Relaxed structures from a DFT study of Nb on Mo's site at the 1/2⟨111⟩ screw dislocation in Mo (Im-3m)

They can include metastable forms and reference structures, such as a clean host or a free molecule. Learned potentials proposed many of the starting structures, and made any amorphous part.

The defect in the dipole's cell (Mo692Nb), relaxed in PBEsol with the first 510 atoms held:
693
Lattice="26.8772 -24.396 1.3538 26.8772 24.396 -1.3538 0 0 8.1315" pbc="T T T"
Mo 27.551 21.079 -1.038
Mo 37.763 12.198 -0.619
Mo 14.741 12.197 -0.55
Mo 18.612 9.994 -0.378
Mo 18.611 14.401 -0.379
Mo 33.944 14.419 -0.445
Mo 18.619 5.584 -0.28
Mo 22.465 7.778 -0.258
Mo 30.125 7.75 -0.296
Mo 26.304 9.98 -0.275
Mo 22.466 12.197 -0.3
Mo 30.128 12.197 -0.337
Mo 26.304 14.414 -0.275
Mo 22.464 16.616 -0.258
Mo 30.125 16.645 -0.294
Mo 26.291 5.543 -0.197
Mo 26.291 18.851 -0.195
Mo 30.104 21.093 -0.162
Mo 18.591 1.157 -0.052
Mo 9.552 3.385 -0.087
Mo 22.445 3.35 -0.132
Mo 26.25 1.105 -0.048
Mo 26.25 23.29 -0.046
Mo 9.573 7.785 0.066
Mo 18.54 -3.298 0.217
Mo 14.756 -1.093 0.219
Mo 13.46 5.582 0.335
Mo 13.452 9.99 0.295
Mo 36.489 14.414 0.348
Mo 4.481 -1.073 0.375
Mo 50.574 -1.123 0.409
Mo 14.707 -5.544 0.492
Mo 8.275 1.167 0.533
Mo 17.328 7.789 0.514
Mo 17.321 12.197 0.467
Mo 32.672 12.197 0.495
Mo 32.671 16.646 0.538
Mo 37.745 -9.991 0.606
Mo 4.43 3.369 0.609
Mo 21.183 9.991 0.593
Mo 28.854 9.975 0.601
Mo 25.027 12.197 0.622
Mo 21.183 14.403 0.593
Mo 28.854 14.42 0.602
Mo 10.887 -7.77 0.749
Mo 13.476 1.164 0.683
Mo 17.332 3.379 0.684
Mo 28.844 5.531 0.683
Mo 21.181 5.573 0.682
Mo 25.023 7.767 0.661
Mo 25.022 16.627 0.661
Mo 21.18 18.821 0.681
Mo 28.843 18.864 0.685
Mo 10.882 -3.336 0.824
Mo 24.998 3.333 0.777
Mo 8.274 5.585 0.841
Mo 24.997 21.062 0.779
Mo 24.946 -1.106 0.948
Mo 21.143 1.14 0.86
Mo 7.066 -5.528 0.996
Mo 28.752 -3.35 1.032
Mo 17.288 -1.068 1.019
Mo 24.905 -18.852 1.096
Mo 24.905 -5.544 1.097
Mo 21.092 -3.304 1.065
Mo 12.16 3.405 1.129
Mo 12.16 7.783 1.13
Mo 32.578 -18.811 1.182
Mo 21.071 -16.646 1.194
Mo 28.732 -16.617 1.158
Mo 24.893 -14.415 1.175
Mo 21.069 -12.198 1.237
Mo 28.731 -12.198 1.2
Mo 24.893 -9.98 1.175
Mo 21.071 -7.75 1.196
Mo 28.732 -7.779 1.159
Mo 49.321 -3.351 1.222
Mo 7.031 -1.067 1.238
Mo 32.585 -14.402 1.279
Mo 17.252 -9.977 1.346
Mo 32.585 -9.994 1.279
Mo 17.254 -5.528 1.26
Mo 16.033 9.992 1.327
Mo 35.216 12.198 1.302
Mo 16.033 14.403 1.326
Mo 35.217 16.638 1.335
Mo 36.455 -12.198 1.45
Mo 13.438 -3.337 1.432
Mo 3.176 1.141 1.397
Mo 16.046 5.584 1.418
Mo 31.4 9.973 1.448
Mo 31.4 14.422 1.449
Mo 13.434 -12.198 1.52
Mo 13.433 -7.771 1.506
Mo 19.9 7.787 1.502
Mo 23.747 9.985 1.53
Mo 19.897 12.197 1.456
Mo 27.58 12.197 1.513
Mo 23.747 14.409 1.53
Mo 19.899 16.607 1.502
Mo 31.394 18.871 1.538
Mo 40.328 -9.991 1.648
Mo 10.846 1.166 1.581
Mo 6.988 3.379 1.576
Mo 19.891 3.368 1.649
Mo 23.737 5.558 1.61
Mo 27.576 7.757 1.552
Mo 27.576 16.637 1.553
Mo 23.736 18.836 1.611
Mo 16.045 1.166 1.726
Mo 27.551 3.316 1.671
Mo 27.551 21.079 1.672
Mo 27.5 -23.273 1.845
Mo 9.613 -5.544 1.763
Mo 27.5 -1.123 1.845
Mo 23.697 1.122 1.766
Mo 23.645 -21.079 1.938
Mo 23.645 -3.317 1.94
Mo 19.838 -1.074 1.882
Mo 10.861 5.582 1.923
Mo 27.46 -18.837 2
Mo 27.46 -5.559 2.001
Mo 5.78 -3.297 2.04
Mo 9.564 -1.092 2.039
Mo 23.621 -16.638 2.058
Mo 31.297 -16.608 2.109
Mo 27.449 -14.409 2.081
Mo 23.616 -12.198 2.098
Mo 27.449 -9.986 2.081
Mo 23.62 -7.758 2.059
Mo 31.297 -7.788 2.109
Mo 19.802 -5.525 2.075
Mo 15.989 -3.308 2.129
Mo 37.763 12.198 2.091
Mo 19.796 -14.423 2.162
Mo 31.3 -12.198 2.155
Mo 19.796 -9.974 2.163
Mo 1.927 -1.089 2.201
Mo 14.747 7.785 2.193
Mo 14.741 12.197 2.161
Mo 35.164 -14.403 2.285
Mo 15.981 -12.198 2.309
Mo 35.163 -9.993 2.284
Mo 15.98 -7.759 2.277
Mo 51.823 1.105 2.303
Mo 5.729 1.157 2.31
Mo 14.768 3.384 2.347
Mo 18.612 9.994 2.332
Mo 18.611 14.401 2.332
Mo 33.944 14.419 2.266
Mo 18.619 5.584 2.431
Mo 30.125 7.75 2.415
Mo 26.304 9.98 2.436
Mo 22.466 12.197 2.411
Mo 30.128 12.197 2.373
Mo 26.304 14.414 2.436
Mo 30.125 16.645 2.417
Mo 39.037 -12.198 2.483
Mo 12.16 -9.986 2.483
Mo 12.16 -5.555 2.483
Mo 12.159 -1.109 2.486
Mo 26.291 5.543 2.514
Mo 22.465 7.778 2.452
Mo 22.464 16.616 2.452
Mo 26.291 18.851 2.515
Mo 30.104 21.093 2.549
Mo 9.552 3.385 2.624
Mo 22.445 3.35 2.579
Mo 26.25 1.105 2.663
Mo 18.591 1.157 2.659
Mo 26.25 23.29 2.665
Mo 26.199 -21.062 2.832
Mo 8.331 -3.307 2.838
Mo 26.198 -3.333 2.834
Mo 22.392 -1.089 2.766
Mo 9.573 7.785 2.777
Mo 22.353 -18.865 2.926
Mo 30.016 -18.822 2.929
Mo 26.174 -16.628 2.949
Mo 26.174 -7.768 2.95
Mo 30.016 -5.574 2.929
Mo 22.352 -5.531 2.928
Mo 18.54 -3.298 2.928
Mo 14.756 -1.093 2.93
Mo 22.342 -14.42 3.009
Mo 30.013 -14.404 3.018
Mo 26.17 -12.198 2.989
Mo 22.342 -9.975 3.01
Mo 30.013 -9.992 3.018
Mo 13.46 5.582 3.046
Mo 13.452 9.99 3.005
Mo 33.869 -16.606 3.099
Mo 18.525 -12.198 3.116
Mo 33.875 -12.198 3.144
Mo 18.525 -7.75 3.074
Mo 4.481 -1.073 3.086
Mo 50.574 -1.123 3.12
Mo 36.489 14.414 3.059
Mo 14.707 -5.544 3.203
Mo 8.275 1.167 3.243
Mo 17.328 7.789 3.224
Mo 17.321 12.197 3.178
Mo 32.672 12.197 3.205
Mo 32.671 16.646 3.249
Mo 37.745 -14.406 3.317
Mo 14.708 -9.982 3.263
Mo 37.745 -9.991 3.316
Mo 4.43 3.369 3.32
Mo 21.183 9.991 3.303
Mo 28.854 9.975 3.312
Mo 25.027 12.197 3.332
Mo 21.183 14.403 3.303
Mo 28.854 14.42 3.313
Mo 13.476 1.164 3.394
Mo 17.332 3.379 3.394
Mo 28.844 5.531 3.393
Mo 21.181 5.573 3.393
Mo 25.023 7.767 3.371
Mo 25.022 16.627 3.372
Mo 21.18 18.821 3.392
Mo 28.844 18.864 3.396
Mo 10.887 -7.77 3.459
Mo 10.882 -3.336 3.535
Mo 24.998 3.333 3.488
Mo 24.997 21.062 3.489
Mo 21.143 1.14 3.571
Mo 8.274 5.585 3.552
Mo 28.753 -21.045 3.743
Mo 7.066 -5.528 3.707
Mo 28.752 -3.35 3.743
Mo 17.288 -1.068 3.73
Mo 24.946 -1.106 3.658
Mo 24.905 -18.852 3.806
Mo 24.905 -5.544 3.808
Mo 21.092 -3.304 3.775
Mo 12.16 3.405 3.839
Mo 12.16 7.783 3.84
Mo 32.578 -18.811 3.893
Mo 21.071 -16.646 3.905
Mo 28.732 -16.617 3.869
Mo 24.893 -14.415 3.885
Mo 21.069 -12.198 3.948
Mo 28.731 -12.198 3.911
Mo 24.893 -9.98 3.886
Mo 21.071 -7.75 3.906
Mo 28.732 -7.779 3.869
Mo 49.321 -3.351 3.932
Mo 7.031 -1.067 3.949
Mo 32.585 -14.402 3.989
Mo 32.585 -9.994 3.989
Mo 17.254 -5.528 3.97
Mo 16.033 9.992 4.037
Mo 35.216 12.198 4.013
Mo 16.033 14.403 4.036
Mo 35.217 16.638 4.045
Mo 17.253 -9.977 4.056
Mo 13.438 -3.337 4.143
Mo 3.176 1.141 4.108
Mo 16.046 5.584 4.129
Mo 13.434 -12.198 4.23
Mo 36.455 -12.198 4.161
Mo 13.433 -7.771 4.217
Mo 19.9 7.787 4.213
Mo 23.747 9.985 4.24
Mo 31.4 9.973 4.158
Mo 19.897 12.197 4.166
Mo 27.58 12.197 4.223
Mo 23.747 14.409 4.24
Mo 31.4 14.422 4.159
Mo 19.899 16.607 4.212
Mo 31.394 18.871 4.248
Mo 10.846 1.166 4.292
Mo 6.988 3.379 4.286
Mo 23.737 5.558 4.321
Mo 27.576 7.757 4.262
Mo 27.576 16.637 4.264
Mo 23.736 18.836 4.321
Mo 40.328 -9.991 4.359
Mo 16.045 1.166 4.437
Mo 27.551 3.316 4.381
Mo 19.891 3.368 4.359
Mo 27.551 21.079 4.383
Mo 9.613 -5.544 4.473
Mo 23.697 1.122 4.476
Mo 27.5 -23.273 4.556
Mo 23.645 -21.079 4.649
Mo 19.838 -1.074 4.593
Mo 27.5 -1.123 4.556
Mo 10.861 5.582 4.634
Mo 27.46 -18.837 4.71
Mo 27.46 -5.559 4.711
Mo 23.645 -3.317 4.651
Mo 9.564 -1.092 4.749
Mo 23.621 -16.638 4.768
Mo 31.297 -16.608 4.82
Mo 27.449 -14.409 4.792
Mo 23.616 -12.198 4.809
Mo 27.449 -9.986 4.792
Mo 23.62 -7.758 4.77
Mo 31.297 -7.788 4.819
Mo 19.802 -5.525 4.785
Mo 5.78 -3.298 4.751
Mo 15.989 -3.308 4.839
Mo 37.763 12.198 4.802
Mo 19.796 -14.423 4.873
Mo 31.3 -12.198 4.865
Mo 19.796 -9.974 4.874
Mo 1.927 -1.089 4.911
Mo 14.747 7.785 4.903
Mo 14.741 12.197 4.871
Mo 35.164 -14.403 4.996
Mo 15.981 -12.198 5.019
Mo 35.163 -9.993 4.995
Mo 15.98 -7.759 4.987
Mo 51.823 1.105 5.013
Mo 5.729 1.157 5.021
Mo 18.612 9.994 5.043
Mo 18.611 14.401 5.042
Mo 33.944 14.419 4.976
Mo 14.768 3.384 5.058
Mo 18.619 5.584 5.141
Mo 30.125 7.75 5.125
Mo 26.304 9.98 5.146
Mo 22.466 12.197 5.121
Mo 30.128 12.197 5.084
Mo 26.304 14.414 5.146
Mo 30.125 16.645 5.127
Mo 39.037 -12.198 5.193
Mo 12.16 -9.986 5.193
Mo 12.16 -5.555 5.193
Mo 12.159 -1.109 5.196
Mo 26.291 5.543 5.224
Mo 22.465 7.778 5.163
Mo 22.464 16.616 5.163
Mo 26.291 18.851 5.226
Mo 9.552 3.385 5.334
Mo 22.445 3.35 5.289
Mo 30.104 21.093 5.259
Mo 26.25 1.105 5.373
Mo 18.591 1.157 5.369
Mo 26.25 23.29 5.375
Mo 26.199 -21.062 5.543
Mo 8.331 -3.307 5.549
Mo 26.198 -3.333 5.544
Mo 22.392 -1.089 5.476
Mo 9.573 7.785 5.487
Mo 22.353 -18.865 5.636
Mo 30.016 -18.822 5.64
Mo 30.016 -5.574 5.639
Mo 22.352 -5.531 5.639
Mo 18.54 -3.298 5.638
Mo 14.756 -1.093 5.64
Mo 26.174 -16.628 5.66
Mo 22.342 -14.42 5.719
Mo 30.013 -14.404 5.729
Mo 26.17 -12.198 5.7
Mo 22.342 -9.975 5.72
Mo 30.013 -9.992 5.729
Mo 26.174 -7.768 5.661
Mo 13.452 9.99 5.716
Mo 33.869 -16.606 5.809
Mo 18.525 -12.198 5.827
Mo 18.525 -7.75 5.785
Mo 4.481 -1.073 5.796
Mo 50.574 -1.123 5.83
Mo 13.46 5.582 5.756
Mo 36.489 14.414 5.769
Mo 33.875 -12.198 5.854
Mo 14.707 -5.544 5.913
Mo 17.328 7.789 5.935
Mo 17.321 12.197 5.888
Mo 32.672 12.197 5.916
Mo 37.745 -14.406 6.027
Mo 14.708 -9.982 5.973
Mo 37.745 -9.991 6.027
Mo 8.275 1.167 5.954
Mo 4.43 3.369 6.03
Mo 21.183 9.991 6.014
Mo 28.854 9.975 6.022
Mo 25.027 12.197 6.043
Mo 21.183 14.403 6.014
Mo 28.854 14.42 6.024
Mo 32.671 16.646 5.96
Mo 13.476 1.164 6.105
Mo 17.332 3.379 6.105
Mo 28.844 5.531 6.104
Mo 21.181 5.573 6.103
Mo 25.023 7.767 6.082
Mo 25.022 16.627 6.083
Mo 21.18 18.821 6.103
Mo 28.844 18.864 6.107
Mo 10.887 -7.77 6.17
Mo 10.882 -3.336 6.245
Mo 24.998 3.333 6.198
Mo 24.997 21.062 6.2
Mo 21.143 1.14 6.281
Mo 8.274 5.585 6.262
Mo 7.066 -5.528 6.417
Mo 17.288 -1.068 6.44
Mo 24.946 -1.106 6.369
Mo 28.753 -21.045 6.454
Mo 24.905 -18.852 6.517
Mo 24.905 -5.544 6.518
Mo 28.752 -3.35 6.453
Mo 21.092 -3.304 6.486
Mo 32.578 -18.811 6.603
Mo 21.071 -16.646 6.615
Mo 28.732 -16.617 6.579
Mo 24.893 -14.415 6.596
Mo 28.731 -12.198 6.621
Mo 24.893 -9.98 6.596
Mo 21.071 -7.75 6.617
Mo 28.732 -7.779 6.58
Mo 49.321 -3.351 6.643
Mo 12.16 3.405 6.55
Mo 12.16 7.783 6.551
Mo 32.585 -14.402 6.7
Mo 21.069 -12.198 6.658
Mo 32.585 -9.994 6.7
Mo 17.254 -5.528 6.681
Mo 7.031 -1.067 6.659
Mo 16.033 9.992 6.748
Mo 35.216 12.198 6.724
Mo 16.033 14.403 6.747
Mo 17.253 -9.977 6.767
Mo 3.176 1.141 6.819
Mo 16.046 5.584 6.839
Mo 35.217 16.638 6.756
Mo 13.434 -12.198 6.941
Mo 36.455 -12.198 6.871
Mo 13.433 -7.771 6.927
Mo 13.438 -3.337 6.854
Mo 19.9 7.787 6.924
Mo 31.4 9.973 6.869
Mo 19.897 12.197 6.877
Mo 27.58 12.197 6.934
Mo 31.4 14.422 6.87
Mo 19.899 16.607 6.923
Mo 10.846 1.166 7.003
Mo 6.988 3.379 6.997
Mo 23.737 5.558 7.032
Mo 27.576 7.757 6.973
Mo 23.747 9.985 6.951
Mo 23.747 14.409 6.951
Mo 27.576 16.637 6.974
Mo 23.736 18.836 7.032
Mo 31.394 18.871 6.959
Mo 40.328 -9.991 7.069
Mo 16.045 1.166 7.148
Mo 27.551 3.316 7.092
Mo 19.891 3.368 7.07
Mo 9.613 -5.544 7.184
Mo 23.697 1.122 7.187
Mo 27.5 -23.273 7.266
Mo 19.838 -1.074 7.304
Mo 27.5 -1.123 7.266
Mo 10.861 5.582 7.345
Mo 23.645 -21.079 7.359
Mo 27.46 -18.837 7.421
Mo 27.46 -5.559 7.421
Mo 23.645 -3.317 7.361
Mo 23.621 -16.638 7.479
Mo 31.297 -16.608 7.53
Mo 27.449 -14.409 7.502
Mo 23.616 -12.198 7.519
Mo 27.449 -9.986 7.502
Mo 23.62 -7.758 7.48
Mo 31.297 -7.788 7.529
Mo 19.802 -5.525 7.496
Mo 5.78 -3.297 7.462
Mo 15.989 -3.308 7.55
Mo 9.564 -1.092 7.46
Mo 19.796 -14.423 7.583
Mo 31.3 -12.198 7.575
Mo 19.796 -9.974 7.584
Mo 1.927 -1.089 7.622
Mo 14.747 7.785 7.614
Mo 35.164 -14.403 7.705
Mo 15.981 -12.198 7.729
Mo 35.163 -9.993 7.705
Mo 15.98 -7.759 7.698
Mo 51.823 1.105 7.724
Mo 5.729 1.157 7.732
Mo 14.768 3.384 7.769
Mo 39.037 -12.198 7.903
Mo 12.16 -9.986 7.904
Mo 12.16 -5.555 7.904
Mo 12.159 -1.109 7.907
Mo 22.392 -1.089 8.187
Mo 26.199 -21.062 8.253
Mo 22.353 -18.865 8.346
Mo 30.016 -5.574 8.349
Mo 22.352 -5.531 8.349
Mo 8.33 -3.307 8.26
Mo 26.198 -3.333 8.254
Mo 30.016 -18.822 8.35
Mo 26.174 -16.628 8.37
Mo 22.342 -14.42 8.429
Mo 30.013 -14.404 8.439
Mo 26.17 -12.198 8.41
Mo 22.342 -9.975 8.43
Mo 30.013 -9.992 8.439
Mo 26.174 -7.768 8.371
Mo 33.869 -16.606 8.519
Mo 18.525 -12.198 8.537
Mo 18.525 -7.75 8.495
Mo 33.875 -12.198 8.564
Mo 37.745 -14.406 8.737
Mo 14.708 -9.982 8.684
Mo 28.753 -21.045 9.164
Mo 33.944 9.977 -0.445
Mo 30.103 3.304 -0.164
Mo 44.132 5.529 -0.095
Mo 40.325 3.348 0.071
Mo 33.861 -3.381 0.215
Mo 37.705 -1.186 0.207
Mo 40.311 7.772 0.152
Mo 46.768 -3.37 0.29
Mo 36.489 9.983 0.348
Mo 42.927 -1.173 0.363
Mo 36.488 5.55 0.404
Mo 46.716 1.073 0.524
Mo 32.671 7.751 0.536
Mo 37.736 -5.586 0.564
Mo 36.412 1.094 0.671
Mo 32.654 3.298 0.683
Mo 46.681 5.525 0.719
Mo 41.624 -7.787 0.834
Mo 28.803 1.088 0.845
Mo 42.871 3.31 0.773
Mo 42.857 7.758 0.922
Mo 41.649 -3.391 0.988
Mo 32.603 -1.158 0.952
Mo 45.496 -5.586 1.072
Nb 39.036 1.099 1.126
Mo 39.036 5.561 1.128
Mo 39.037 9.988 1.128
Mo 32.577 -5.585 1.179
Mo 17.254 -14.419 1.345
Mo 36.424 -3.39 1.261
Mo 45.471 -1.159 1.3
Mo 35.217 7.759 1.334
Mo 36.449 -7.787 1.418
Mo 49.271 1.088 1.41
Mo 35.202 3.311 1.481
Mo 31.393 5.525 1.536
Mo 41.661 1.093 1.581
Mo 45.42 3.297 1.571
Mo 40.337 -5.586 1.689
Mo 31.357 1.073 1.729
Mo 44.205 -7.791 1.866
Mo 35.147 -1.171 1.887
Mo 41.586 5.55 1.852
Mo 41.586 9.982 1.909
Mo 31.305 -3.369 1.962
Mo 44.212 -3.382 2.035
Mo 40.365 -1.19 2.034
Mo 37.763 7.773 2.104
Mo 35.149 -5.586 2.192
Mo 48.022 -1.142 2.213
Mo 37.749 3.35 2.183
Mo 33.943 9.978 2.265
Mo 44.168 1.066 2.37
Mo 47.971 3.303 2.418
Mo 33.942 5.529 2.351
Mo 39.037 -7.785 2.481
Mo 39.035 -3.413 2.482
Mo 30.104 3.304 2.546
Mo 33.904 1.066 2.593
Mo 44.132 5.528 2.615
Mo 42.925 -5.588 2.77
Mo 30.053 -1.141 2.751
Mo 40.316 3.345 2.791
Mo 33.863 -3.38 2.927
Mo 37.718 -1.167 2.919
Mo 40.311 7.773 2.863
Mo 46.768 -3.369 3.002
Mo 18.526 -16.646 3.073
Mo 33.869 -7.79 3.096
Mo 42.929 -1.173 3.081
Mo 36.492 5.543 3.114
Mo 36.489 9.983 3.058
Mo 46.718 1.073 3.236
Mo 32.671 7.75 3.247
Mo 37.736 -5.584 3.275
Mo 36.443 1.094 3.385
Mo 32.655 3.298 3.393
Mo 46.681 5.525 3.43
Mo 41.624 -7.787 3.545
Mo 42.868 3.311 3.486
Mo 28.804 1.088 3.556
Mo 42.858 7.76 3.634
Mo 41.648 -3.39 3.7
Mo 32.604 -1.158 3.664
Mo 45.496 -5.586 3.783
Mo 39.039 5.563 3.841
Mo 39.037 9.987 3.839
Mo 32.577 -5.585 3.89
Mo 39.027 1.111 3.875
Mo 36.429 -3.385 3.971
Mo 45.469 -1.158 4.009
Mo 35.215 7.762 4.044
Mo 17.253 -14.419 4.055
Mo 36.45 -7.786 4.129
Mo 49.27 1.088 4.12
Mo 35.205 3.308 4.192
Mo 31.393 5.525 4.246
Mo 41.633 1.092 4.286
Mo 45.419 3.297 4.281
Mo 40.336 -5.584 4.398
Mo 31.357 1.073 4.439
Mo 44.205 -7.792 4.577
Mo 35.15 -1.167 4.595
Mo 41.586 5.549 4.561
Mo 41.586 9.983 4.619
Mo 31.305 -3.369 4.673
Mo 44.212 -3.381 4.747
Mo 40.354 -1.174 4.737
Mo 37.763 7.773 4.813
Mo 35.15 -5.586 4.901
Mo 48.022 -1.142 4.924
Mo 37.757 3.345 4.888
Mo 33.944 9.977 4.976
Mo 44.166 1.067 5.083
Mo 47.97 3.303 5.129
Mo 33.942 5.529 5.06
Mo 39.037 -7.785 5.192
Mo 39.037 -3.408 5.193
Mo 33.908 1.068 5.302
Mo 30.103 3.304 5.256
Mo 44.131 5.529 5.327
Mo 42.924 -5.587 5.481
Mo 30.052 -1.141 5.461
Mo 40.318 3.344 5.498
Mo 33.862 -3.381 5.635
Mo 37.717 -1.169 5.635
Mo 40.311 7.772 5.575
Mo 46.768 -3.369 5.711
Mo 18.526 -16.646 5.783
Mo 33.868 -7.791 5.807
Mo 42.924 -1.168 5.786
Mo 36.487 5.55 5.826
Mo 36.489 9.984 5.77
Mo 46.717 1.072 5.945
Mo 37.737 -5.584 5.986
Mo 32.671 7.751 5.958
Mo 36.441 1.094 6.099
Mo 32.655 3.297 6.104
Mo 46.681 5.525 6.14
Mo 42.869 3.307 6.194
Mo 41.624 -7.787 6.255
Mo 28.804 1.088 6.266
Mo 42.858 7.761 6.344
Mo 41.645 -3.386 6.41
Mo 32.605 -1.157 6.374
Mo 45.496 -5.586 6.494
Mo 39.048 1.11 6.508
Mo 39.034 5.563 6.547
Mo 39.037 9.987 6.549
Mo 32.577 -5.586 6.6
Mo 36.425 -3.389 6.68
Mo 45.47 -1.158 6.72
Mo 17.253 -14.419 6.766
Mo 36.449 -7.786 6.839
Mo 49.27 1.088 6.831
Mo 35.216 7.76 6.754
Mo 35.206 3.312 6.899
Mo 41.631 1.093 6.999
Mo 45.419 3.297 6.992
Mo 31.394 5.525 6.956
Mo 40.337 -5.585 7.109
Mo 31.355 1.074 7.148
Mo 44.205 -7.791 7.287
Mo 35.144 -1.172 7.3
Mo 41.581 5.543 7.273
Mo 41.585 9.983 7.33
Mo 31.305 -3.369 7.382
Mo 44.211 -3.381 7.456
Mo 40.353 -1.171 7.454
Mo 37.763 7.773 7.525
Mo 35.148 -5.587 7.612
Mo 48.022 -1.142 7.634
Mo 37.758 3.346 7.596
Mo 44.17 1.066 7.791
Mo 47.97 3.303 7.84
Mo 33.941 5.529 7.771
Mo 39.037 -7.785 7.902
Mo 39.04 -3.413 7.904
Mo 33.906 1.066 8.014
Mo 42.924 -5.587 8.191
Mo 30.053 -1.141 8.172
Mo 18.526 -16.646 8.494
Mo 33.869 -7.791 8.518
